Relaxed structures from a DFT study of interstitial B at the 30° Shockley partial in Si (Fd-3m)

They can include metastable forms and reference structures, such as a clean host or a free molecule. Learned potentials proposed many of the starting structures, and made any amorphous part.

The defect in the dipole's cell (BSi576, charge +1), relaxed in r2SCAN:
577
Lattice="20.5541 -18.8822 0.9265 19.5229 18.8822 -0.7957 0 0 15.3992" pbc="T T T"
Si 11.991 9.032 -0.319
Si 27.565 9.823 -0.262
Si 16.498 5.886 -0.151
Si 25.373 6.677 -0.162
Si 25.358 9.024 -0.18
Si 14.233 9.808 -0.209
Si 14.263 12.176 -0.192
Si 16.548 3.53 -0.08
Si 23.213 3.534 -0.052
Si 23.165 5.885 -0.115
Si 18.722 6.666 -0.12
Si 18.708 9.022 -0.141
Si 20.93 9.806 -0.134
Si 20.944 12.162 -0.112
Si 23.162 12.95 -0.135
Si 16.505 12.95 -0.127
Si 16.568 15.309 -0.06
Si 23.201 15.306 -0.074
Si 21.009 2.74 -0.034
Si 18.81 16.105 -0.032
Si 12.382 -0.412 0.141
Si 18.912 -0.401 0.088
Si 25.505 -0.405 0.12
Si 14.552 0.388 0.071
Si 21.116 0.386 0.075
Si 27.658 0.439 0.12
Si 12.424 -2.78 0.266
Si 25.739 -2.749 0.278
Si 28.085 -6.658 0.411
Si 10.29 -6.038 0.434
Si 10.287 -3.729 0.434
Si 30.32 -5.837 0.512
Si 30.325 -3.446 0.467
Si 8.049 -6.727 0.553
Si 5.884 -2.772 0.665
Si 32.596 -2.72 0.814
Si 5.964 -0.391 0.839
Si 3.802 0.412 0.924
Si 39.564 -0.409 1.042
Si 37.372 0.396 1.087
Si 32.791 -0.376 1.237
Si 4.069 2.766 1.153
Si 6.336 3.532 1.238
Si 6.377 5.897 1.317
Si 33.104 3.608 1.426
Si 33.127 5.946 1.474
Si 8.626 6.649 1.518
Si 28.671 6.753 1.649
Si 28.677 9.082 1.65
Si 10.875 9.84 1.58
Si 9.193 -0.626 1.712
Si 10.95 2.694 1.681
Si 30.895 2.888 1.689
Si 13.135 5.88 1.681
Si 15.359 9.026 1.729
Si 13.172 3.516 1.764
Si 26.509 3.568 1.836
Si 19.838 5.88 1.816
Si 26.482 5.917 1.765
Si 15.366 6.665 1.757
Si 22.053 6.667 1.81
Si 22.036 9.018 1.789
Si 17.591 9.806 1.779
Si 24.251 9.803 1.755
Si 17.614 12.164 1.8
Si 24.256 12.15 1.773
Si 19.843 12.951 1.82
Si 17.674 2.742 1.869
Si 24.319 2.752 1.885
Si 19.889 3.526 1.88
Si 19.899 15.307 1.884
Si 22.123 16.107 1.872
Si 15.596 -0.402 2.045
Si 22.221 -0.404 2.019
Si 28.793 -0.38 2.019
Si 11.251 0.368 2.037
Si 17.8 0.389 2.011
Si 24.403 0.398 2.015
Si 17.96 -16.119 2.075
Si 20.187 -15.32 2.063
Si 20.236 -12.964 2.142
Si 20.17 -3.541 2.121
Si 15.725 -2.756 2.131
Si 22.385 -2.756 2.134
Si 15.817 -12.162 2.197
Si 22.467 -12.179 2.162
Si 15.818 -9.813 2.226
Si 22.482 -9.821 2.195
Si 18.034 -9.03 2.19
Si 24.715 -9.042 2.246
Si 18.011 -6.678 2.18
Si 24.702 -6.68 2.229
Si 13.571 -5.909 2.241
Si 20.227 -5.895 2.174
Si 13.528 -3.555 2.192
Si 26.89 -3.53 2.238
Si 11.385 -9.067 2.348
Si 26.933 -5.893 2.309
Si 9.175 -2.885 2.325
Si 29.113 -2.708 2.322
Si 30.865 0.618 2.255
Si 29.199 -9.85 2.404
Si 11.376 -6.729 2.369
Si 31.451 -6.66 2.465
Si 6.944 -5.955 2.498
Si 6.966 -3.617 2.541
Si 33.702 -5.911 2.648
Si 33.754 -3.547 2.713
Si 7.266 0.366 2.689
Si 36.021 -2.778 2.796
Si 2.738 -0.406 2.839
Si 0.553 0.4 2.879
Si 36.297 -0.422 2.998
Si 34.13 0.387 3.062
Si 7.48 2.708 3.147
Si 34.202 2.763 3.29
Si 32.023 6.717 3.421
Si 9.749 3.434 3.536
Si 9.752 5.826 3.478
Si 11.993 9.029 3.532
Si 29.78 3.725 3.577
Si 29.782 6.034 3.56
Si 11.987 6.648 3.579
Si 14.234 9.805 3.641
Si 27.572 9.829 3.599
Si 14.315 2.736 3.732
Si 27.641 2.778 3.743
Si 16.492 5.882 3.701
Si 23.168 5.89 3.739
Si 18.717 6.664 3.732
Si 25.375 6.689 3.694
Si 18.707 9.021 3.708
Si 25.36 9.036 3.675
Si 20.93 9.808 3.716
Si 14.263 12.171 3.654
Si 20.95 12.164 3.736
Si 16.504 12.946 3.725
Si 23.171 12.953 3.713
Si 21.01 2.743 3.82
Si 16.54 3.524 3.773
Si 23.213 3.538 3.803
Si 16.567 15.304 3.79
Si 23.223 15.31 3.77
Si 18.804 16.103 3.82
Si 18.934 -0.399 3.939
Si 21.128 0.391 3.935
Si 27.682 0.412 3.909
Si 21.28 -16.115 3.979
Si 16.886 -15.315 4.028
Si 23.522 -15.319 4.011
Si 19.051 -2.752 4.036
Si 12.229 -0.43 4.048
Si 25.511 -0.398 3.954
Si 14.441 0.386 3.954
Si 16.917 -12.959 4.101
Si 23.576 -12.961 4.089
Si 19.136 -12.173 4.077
Si 19.143 -9.817 4.111
Si 21.367 -9.034 4.118
Si 21.346 -6.678 4.107
Si 16.901 -5.895 4.107
Si 23.572 -5.899 4.138
Si 16.845 -3.543 4.057
Si 23.517 -3.543 4.08
Si 12.418 -2.776 4.124
Si 25.736 -2.746 4.126
Si 25.818 -12.186 4.159
Si 12.507 -9.834 4.243
Si 25.842 -9.819 4.184
Si 14.712 -9.031 4.161
Si 14.691 -6.682 4.155
Si 28.082 -9.04 4.302
Si 28.09 -6.66 4.258
Si 10.246 -5.915 4.292
Si 10.228 -3.554 4.299
Si 30.344 -3.454 4.295
Si 8.043 -6.712 4.413
Si 30.33 -5.842 4.352
Si 5.926 -2.792 4.508
Si 32.637 -2.744 4.631
Si 6.147 -0.43 4.627
Si 3.943 0.394 4.726
Si 30.94 0.61 4.725
Si 39.533 -0.412 4.917
Si 33.004 -0.41 4.954
Si 37.351 0.396 4.958
Si 4.087 2.758 4.992
Si 6.349 3.522 5.072
Si 33.136 3.614 5.239
Si 6.385 5.89 5.158
Si 33.141 5.951 5.317
Si 30.938 2.863 5.389
Si 8.631 6.647 5.364
Si 10.875 9.841 5.429
Si 10.922 2.681 5.546
Si 13.124 5.87 5.536
Si 28.686 6.734 5.516
Si 28.684 9.068 5.512
Si 13.156 3.502 5.62
Si 26.491 5.907 5.61
Si 15.36 6.657 5.609
Si 15.358 9.019 5.579
Si 22.033 9.021 5.641
Si 17.591 9.801 5.629
Si 24.246 9.806 5.608
Si 17.619 12.159 5.647
Si 24.249 12.152 5.63
Si 28.997 -0.353 5.738
Si 17.676 2.744 5.718
Si 24.334 2.749 5.731
Si 19.888 3.53 5.73
Si 26.529 3.555 5.662
Si 19.837 5.883 5.667
Si 22.051 6.669 5.66
Si 19.848 12.95 5.667
Si 19.909 15.306 5.726
Si 22.135 16.109 5.713
Si 17.82 0.392 5.845
Si 17.968 -16.117 5.932
Si 20.192 -15.316 5.92
Si 15.627 -0.402 5.857
Si 22.237 -0.403 5.879
Si 24.43 0.396 5.867
Si 20.239 -12.959 5.994
Si 15.828 -12.155 6.041
Si 22.468 -12.171 6.015
Si 22.487 -9.813 6.046
Si 18.038 -9.026 6.041
Si 18.012 -6.674 6.035
Si 20.229 -5.892 6.026
Si 13.534 -3.558 6.043
Si 20.171 -3.538 5.974
Si 15.73 -2.756 5.975
Si 22.386 -2.755 5.985
Si 11.092 0.348 5.988
Si 15.823 -9.807 6.076
Si 24.721 -9.032 6.097
Si 24.713 -6.669 6.077
Si 13.576 -5.91 6.085
Si 26.917 -3.511 6.078
Si 29.155 -2.69 6.144
Si 11.387 -9.068 6.174
Si 11.379 -6.732 6.172
Si 26.949 -5.878 6.154
Si 29.201 -9.852 6.253
Si 31.45 -6.659 6.315
Si 9.147 -2.875 6.305
Si 6.936 -5.954 6.361
Si 6.946 -3.618 6.425
Si 33.703 -5.919 6.496
Si 33.76 -3.558 6.554
Si 36.021 -2.779 6.646
Si 2.806 -0.405 6.636
Si 7.098 0.395 6.646
Si 0.62 0.401 6.685
Si 36.246 -0.418 6.862
Si 34.069 0.417 6.897
Si 9.146 -0.622 6.96
Si 7.45 2.726 7.017
Si 34.184 2.777 7.132
Si 9.745 5.833 7.332
Si 32.031 6.716 7.266
Si 9.733 3.444 7.393
Si 29.84 3.57 7.378
Si 29.825 5.925 7.392
Si 11.982 6.653 7.431
Si 11.991 9.034 7.383
Si 27.566 9.822 7.445
Si 25.373 6.679 7.535
Si 25.358 9.026 7.521
Si 14.236 9.802 7.491
Si 14.27 12.166 7.5
Si 14.327 2.736 7.579
Si 27.654 2.773 7.578
Si 16.545 3.532 7.623
Si 23.215 3.533 7.644
Si 16.495 5.888 7.552
Si 23.166 5.886 7.586
Si 18.719 6.668 7.583
Si 18.705 9.024 7.561
Si 20.928 9.809 7.569
Si 20.942 12.165 7.591
Si 16.511 12.945 7.571
Si 23.16 12.953 7.568
Si 16.582 15.302 7.631
Si 23.199 15.308 7.628
Si 27.835 0.425 7.669
Si 21.01 2.74 7.666
Si 18.822 16.105 7.664
Si 21.297 -16.114 7.825
Si 12.378 -0.413 7.843
Si 18.919 -0.399 7.798
Si 25.627 -0.395 7.762
Si 14.547 0.389 7.775
Si 21.126 0.388 7.789
Si 16.879 -15.314 7.878
Si 23.535 -15.32 7.853
Si 23.583 -12.961 7.935
Si 19.137 -12.172 7.929
Si 16.84 -3.538 7.91
Si 23.531 -3.535 7.925
Si 19.049 -2.752 7.889
Si 16.916 -12.958 7.951
Si 25.825 -12.19 8.004
Si 19.147 -9.815 7.961
Si 25.845 -9.821 8.032
Si 14.709 -9.034 8.012
Si 21.371 -9.031 7.969
Si 14.683 -6.685 8.008
Si 21.355 -6.674 7.956
Si 16.894 -5.893 7.959
Si 23.581 -5.892 7.986
Si 12.423 -2.781 7.967
Si 25.757 -2.744 7.966
Si 12.495 -9.82 8.094
Si 28.09 -6.657 8.107
Si 10.289 -6.038 8.136
Si 10.286 -3.729 8.136
Si 30.341 -3.446 8.139
Si 28.084 -9.038 8.15
Si 30.328 -5.837 8.203
Si 8.05 -6.727 8.259
Si 5.882 -2.769 8.369
Si 32.634 -2.762 8.47
Si 5.959 -0.389 8.543
Si 3.796 0.413 8.629
Si 39.61 -0.412 8.73
Si 37.436 0.399 8.749
Si 32.986 -0.431 8.779
Si 4.068 2.767 8.855
Si 6.336 3.533 8.939
Si 6.378 5.898 9.017
Si 33.14 3.602 9.107
Si 33.14 5.944 9.168
Si 8.626 6.652 9.219
Si 30.923 2.908 9.34
Si 28.697 6.707 9.325
Si 28.689 9.049 9.342
Si 10.874 9.849 9.282
Si 9.189 -0.625 9.415
Si 10.948 2.695 9.381
Si 13.133 5.881 9.382
Si 26.495 5.907 9.448
Si 15.357 9.029 9.434
Si 30.996 0.572 9.48
Si 13.171 3.518 9.465
Si 26.528 3.558 9.495
Si 19.838 5.881 9.517
Si 15.364 6.667 9.461
Si 22.053 6.666 9.51
Si 22.035 9.019 9.49
Si 17.589 9.808 9.482
Si 24.25 9.803 9.455
Si 17.612 12.167 9.504
Si 24.255 12.151 9.474
Si 19.84 12.953 9.523
Si 17.675 2.742 9.57
Si 24.338 2.748 9.568
Si 19.891 3.527 9.579
Si 19.896 15.31 9.589
Si 22.12 16.109 9.576
Si 15.594 -0.403 9.746
Si 22.29 -0.4 9.708
Si 28.866 -0.379 9.666
Si 11.246 0.368 9.739
Si 17.798 0.39 9.713
Si 24.505 0.398 9.684
Si 17.973 -16.117 9.776
Si 20.197 -15.316 9.766
Si 20.241 -12.96 9.844
Si 20.18 -3.535 9.821
Si 15.724 -2.757 9.832
Si 22.4 -2.752 9.832
Si 15.827 -12.16 9.894
Si 22.472 -12.175 9.864
Si 15.823 -9.81 9.926
Si 22.487 -9.816 9.896
Si 18.039 -9.027 9.89
Si 24.72 -9.036 9.946
Si 18.016 -6.674 9.881
Si 24.71 -6.673 9.927
Si 13.571 -5.91 9.943
Si 20.234 -5.89 9.873
Si 13.527 -3.557 9.893
Si 26.906 -3.52 9.931
Si 11.388 -9.072 10.049
Si 26.944 -5.885 10.006
Si 9.173 -2.885 10.027
Si 29.137 -2.706 9.998
Si 29.2 -9.846 10.105
Si 11.376 -6.732 10.071
Si 31.45 -6.646 10.167
Si 6.943 -5.954 10.2
Si 6.964 -3.616 10.243
Si 33.711 -5.922 10.341
Si 33.777 -3.563 10.387
Si 7.261 0.368 10.393
Si 36.042 -2.779 10.486
Si 2.731 -0.405 10.55
Si 0.543 0.401 10.593
Si 36.395 -0.429 10.659
Si 34.244 0.367 10.662
Si 7.479 2.709 10.847
Si 34.194 2.739 10.989
Si 32.028 6.703 11.117
Si 9.748 3.435 11.237
Si 9.752 5.827 11.178
Si 11.991 9.034 11.233
Si 29.779 3.675 11.266
Si 29.797 5.997 11.255
Si 11.986 6.652 11.279
Si 14.231 9.812 11.346
Si 27.578 9.813 11.288
Si 14.315 2.736 11.431
Si 27.625 2.804 11.427
Si 16.492 5.883 11.402
Si 23.175 5.884 11.432
Si 18.717 6.665 11.432
Si 25.384 6.678 11.383
Si 18.706 9.022 11.409
Si 25.365 9.027 11.369
Si 20.929 9.808 11.416
Si 14.257 12.181 11.364
Si 20.948 12.165 11.437
Si 16.499 12.952 11.43
Si 23.17 12.953 11.414
Si 21.02 2.741 11.513
Si 16.54 3.525 11.472
Si 23.226 3.531 11.492
Si 16.557 15.311 11.499
Si 23.221 15.31 11.473
Si 18.797 16.106 11.526
Si 18.951 -0.399 11.627
Si 21.154 0.389 11.614
Si 27.798 0.462 11.603
Si 21.282 -16.114 11.683
Si 16.88 -15.322 11.732
Si 23.523 -15.318 11.713
Si 19.054 -2.753 11.734
Si 12.227 -0.43 11.747
Si 25.595 -0.38 11.658
Si 31.364 0.307 11.724
Si 14.438 0.385 11.652
Si 16.911 -12.966 11.803
Si 23.578 -12.959 11.791
Si 19.134 -12.176 11.779
Si 19.143 -9.818 11.812
Si 21.369 -9.032 11.818
Si 21.353 -6.673 11.807
Si 16.901 -5.897 11.806
Si 23.581 -5.89 11.838
Si 16.847 -3.544 11.756
Si 23.535 -3.531 11.778
Si 12.417 -2.777 11.823
Si 25.762 -2.733 11.826
Si 25.82 -12.183 11.86
Si 12.508 -9.845 11.944
Si 25.845 -9.814 11.885
Si 14.711 -9.038 11.861
Si 14.691 -6.687 11.855
Si 28.085 -9.032 12.003
Si 28.091 -6.648 11.96
Si 10.246 -5.918 11.991
Si 10.228 -3.557 11.998
Si 30.337 -3.416 12.001
Si 8.046 -6.724 12.107
Si 30.328 -5.82 12.058
Si 5.923 -2.79 12.209
Si 32.659 -2.782 12.307
Si 6.141 -0.429 12.331
Si 3.936 0.394 12.434
Si 33.279 -0.504 12.608
Si 39.506 -0.408 12.636
Si 37.312 0.397 12.688
Si 4.087 2.758 12.694
Si 6.349 3.522 12.773
Si 33.042 3.513 12.943
Si 6.386 5.891 12.858
Si 33.095 5.88 13.017
B 30.218 0.912 13.086
Si 8.631 6.649 13.064
Si 10.872 9.846 13.129
Si 10.923 2.681 13.245
Si 30.776 2.833 13.22
Si 13.125 5.87 13.234
Si 28.689 6.718 13.211
Si 28.685 9.056 13.203
Si 13.157 3.502 13.318
Si 26.49 5.905 13.308
Si 15.359 6.66 13.309
Si 15.356 9.022 13.28
Si 22.036 9.017 13.337
Si 17.589 9.804 13.329
Si 24.25 9.8 13.303
Si 24.252 12.147 13.327
Si 17.615 12.163 13.35
Si 17.68 2.743 13.414
Si 24.33 2.748 13.431
Si 19.894 3.527 13.424
Si 26.524 3.553 13.372
Si 19.841 5.881 13.362
Si 22.056 6.665 13.354
Si 19.845 12.951 13.369
Si 19.903 15.308 13.43
Si 22.13 16.108 13.415
Si 15.63 -0.403 13.55
Si 17.825 0.391 13.531
Si 17.959 -16.118 13.638
Si 20.187 -15.317 13.622
Si 22.244 -0.405 13.563
Si 24.441 0.396 13.556
Si 20.236 -12.96 13.696
Si 15.792 -12.197 13.743
Si 22.467 -12.171 13.715
Si 22.487 -9.811 13.746
Si 18.024 -9.044 13.741
Si 18.005 -6.687 13.733
Si 20.224 -5.899 13.725
Si 13.534 -3.559 13.741
Si 20.17 -3.543 13.671
Si 15.73 -2.757 13.672
Si 22.387 -2.758 13.681
Si 28.84 -0.303 13.685
Si 11.094 0.348 13.686
Si 15.804 -9.837 13.776
Si 24.722 -9.028 13.797
Si 24.716 -6.663 13.779
Si 13.575 -5.913 13.784
Si 26.924 -3.493 13.789
Si 11.386 -9.073 13.871
Si 11.379 -6.736 13.87
Si 26.951 -5.866 13.859
Si 29.164 -2.659 13.875
Si 29.2 -9.849 13.953
Si 31.441 -6.651 14.02
Si 9.148 -2.875 14.003
Si 6.938 -5.958 14.053
Si 6.948 -3.622 14.121
Si 33.691 -5.903 14.207
Si 33.736 -3.534 14.294
Si 2.789 -0.405 14.343
Si 7.102 0.396 14.343
Si 36 -2.768 14.357
Si 0.597 0.399 14.401
Si 36.16 -0.403 14.601
Si 9.149 -0.623 14.657
Si 33.948 0.427 14.714
Si 7.452 2.726 14.717
Si 34.144 2.78 14.85
Si 9.745 5.832 15.031
Si 32.017 6.707 14.969
Si 9.734 3.443 15.092
Si 29.796 5.969 15.13
Si 11.983 6.652 15.129
Si 29.781 3.633 15.189
Si 14.329 2.735 15.277
Si 27.61 2.787 15.317
Si 21.293 -16.115 15.526
Si 16.854 -15.322 15.577
Si 23.533 -15.322 15.553
Si 23.581 -12.962 15.634
Si 19.125 -12.179 15.627
Si 16.839 -3.541 15.607
Si 23.518 -3.544 15.627
Si 19.046 -2.754 15.585
Si 16.901 -12.967 15.653
Si 25.824 -12.192 15.703
Si 19.139 -9.822 15.66
Si 25.843 -9.822 15.731
Si 14.703 -9.04 15.711
Si 21.364 -9.037 15.667
Si 14.681 -6.689 15.706
Si 21.347 -6.681 15.655
Si 16.891 -5.896 15.657
Si 23.572 -5.899 15.687
Si 12.491 -9.826 15.79
Si 28.081 -9.039 15.851
